Relaxed structures: In0.6875Al0.3125P/Zn0.75Mg0.25S0.25Se0.75 on Ge(110)

Each layer is strained to the substrate's lattice, and an alloy is one quasirandom cell.

Bulk Zn0.75Mg0.25S0.25Se0.75, strained in its (110) plane (4 Mg, 4 S, 12 Se and 12 Zn atoms), relaxed in r2SCAN+rVV10:
32
Lattice="7.9903 0 0 0 11.3 0 0 0 7.979" pbc="T T T"
Se 6.005 4.262 1.01
Se 1.982 4.384 1.016
Zn 4.024 5.696 1.002
S 1.895 9.819 1.028
S 6.07 9.8 1.028
Mg 3.997 11.104 1.026
Zn 7.959 5.752 1.056
Zn 7.958 11.197 1.054
S 7.935 1.382 2.892
Zn 1.921 8.429 2.936
Zn 6.062 8.441 2.937
Se 4.049 1.38 3.017
Mg 1.939 2.797 2.964
Zn 6.051 2.789 2.974
Se 4.005 7.112 2.973
S 7.975 7.092 2.985
Mg 7.986 0.027 4.906
Zn 7.965 5.757 4.927
Se 6.016 4.254 4.967
Se 1.977 4.364 4.96
Zn 4.02 5.708 4.982
Se 2.035 9.826 4.967
Se 5.976 9.806 4.969
Zn 4.024 11.25 4.985
Se 4.051 1.363 6.975
Zn 6.012 2.839 6.988
Mg 1.999 2.864 6.998
Se 4.004 7.118 7.002
Se 7.977 7.094 6.987
Zn 1.973 8.512 7.045
Zn 6.012 8.52 7.046
Se 7.951 1.363 7.061

A superlattice of the two layers (10 Al, 22 In, 8 Mg, 32 P, 8 S, 24 Se and 24 Zn atoms), relaxed in r2SCAN:
128
Lattice="7.9903 0 0 0 11.3 0 0 0 32.4156" pbc="T T T"
P 2 9.798 0.943
P 5.984 4.157 0.959
P 2 4.224 1.069
In 7.967 5.654 1.087
P 5.981 9.702 1.134
In 4.017 11.239 1.097
In 4.016 5.669 1.211
In 7.966 11.223 1.224
P 3.988 1.39 3.137
In 5.998 2.88 3.137
P 7.89 7.168 3.088
In 2.003 8.54 3.139
In 1.989 2.898 3.194
Al 5.995 8.525 3.194
P 0.002 1.34 3.324
P 4.098 7.129 3.282
P 2.1 4.414 5.214
P 5.894 4.381 5.182
Al 4.013 5.788 5.235
In 7.978 5.791 5.195
P 6.099 9.807 5.218
In 4.017 11.248 5.199
Al 7.976 11.258 5.249
P 1.898 9.885 5.295
P 7.981 1.336 7.162
P 4.006 1.397 7.242
In 1.991 2.874 7.216
In 6.002 2.879 7.199
P 4.001 7.203 7.155
P 0.001 7.259 7.248
Al 2.001 8.517 7.225
Al 5.995 8.517 7.236
P 2.007 9.777 9.219
P 1.991 4.288 9.299
P 6.004 4.252 9.297
In 4.015 5.783 9.297
In 7.976 5.781 9.293
P 5.984 9.695 9.316
In 4.018 11.259 9.293
In 7.97 11.263 9.309
P 3.993 1.369 11.371
In 1.994 2.877 11.381
In 5.996 2.871 11.407
P 7.891 7.162 11.385
In 2.007 8.519 11.419
Al 5.991 8.508 11.392
P 0.003 1.314 11.481
P 4.1 7.105 11.479
P 2.099 4.414 13.392
P 5.887 4.373 13.45
P 6.091 9.812 13.398
Al 7.973 11.256 13.428
Al 4.012 5.803 13.459
In 7.972 5.783 13.488
In 4.017 11.274 13.464
P 1.901 9.893 13.55
In 1.993 2.788 15.306
P 7.981 1.269 15.382
In 5.985 2.784 15.389
P 3.998 7.207 15.394
Al 6.015 8.492 15.386
Al 1.969 8.492 15.456
P 3.988 1.332 15.566
P 7.981 7.216 15.559
Zn 4.011 5.792 17.261
Zn 7.972 11.242 17.297
Se 1.98 4.385 17.407
Zn 7.975 5.836 17.422
S 1.903 9.765 17.419
S 6.074 9.758 17.358
Se 6.01 4.338 17.526
Mg 3.997 11.075 17.475
S 7.934 1.335 19.243
Mg 1.928 2.764 19.346
Zn 6.062 8.403 19.322
Se 4.048 1.359 19.448
Zn 6.059 2.76 19.409
Se 3.999 7.079 19.355
S 7.984 7.078 19.427
Zn 1.926 8.403 19.371
Mg 7.963 0.012 21.288
Se 1.98 4.327 21.34
Zn 7.969 5.724 21.342
Se 6.021 4.224 21.393
Zn 4.023 5.678 21.369
Se 2.025 9.822 21.375
Se 5.968 9.775 21.357
Zn 4.023 11.231 21.406
Se 4.054 1.344 23.39
Mg 2.003 2.839 23.381
Zn 6.016 2.814 23.411
Se 4.003 7.079 23.399
Se 7.984 7.06 23.397
Zn 1.976 8.481 23.446
Zn 6.014 8.481 23.448
Se 7.956 1.338 23.45
Se 6.007 4.23 25.406
Se 1.985 4.327 25.406
Zn 4.019 5.655 25.387
Zn 7.968 5.707 25.438
S 1.911 9.804 25.393
S 6.076 9.772 25.409
Mg 4.013 11.084 25.403
Zn 7.964 11.175 25.432
S 7.931 1.336 27.291
S 7.984 7.07 27.346
Zn 1.926 8.417 27.301
Zn 6.064 8.416 27.334
Se 4.045 1.342 27.404
Mg 1.929 2.749 27.37
Zn 6.049 2.744 27.359
Se 4.003 7.085 27.353
Se 6.02 4.22 29.334
Zn 4.022 5.65 29.34
Zn 7.964 5.716 29.264
Se 2.017 9.805 29.327
Mg 7.955 11.291 29.316
Se 1.973 4.319 29.356
Se 5.969 9.749 29.395
Zn 4.023 11.184 29.354
Se 4.063 1.376 31.299
Se 7.98 7.103 31.286
Se 7.929 1.408 31.428
Mg 2.008 2.872 31.431
Zn 5.99 2.909 31.43
Se 3.997 7.066 31.363
Zn 1.998 8.511 31.426
Zn 5.982 8.511 31.536
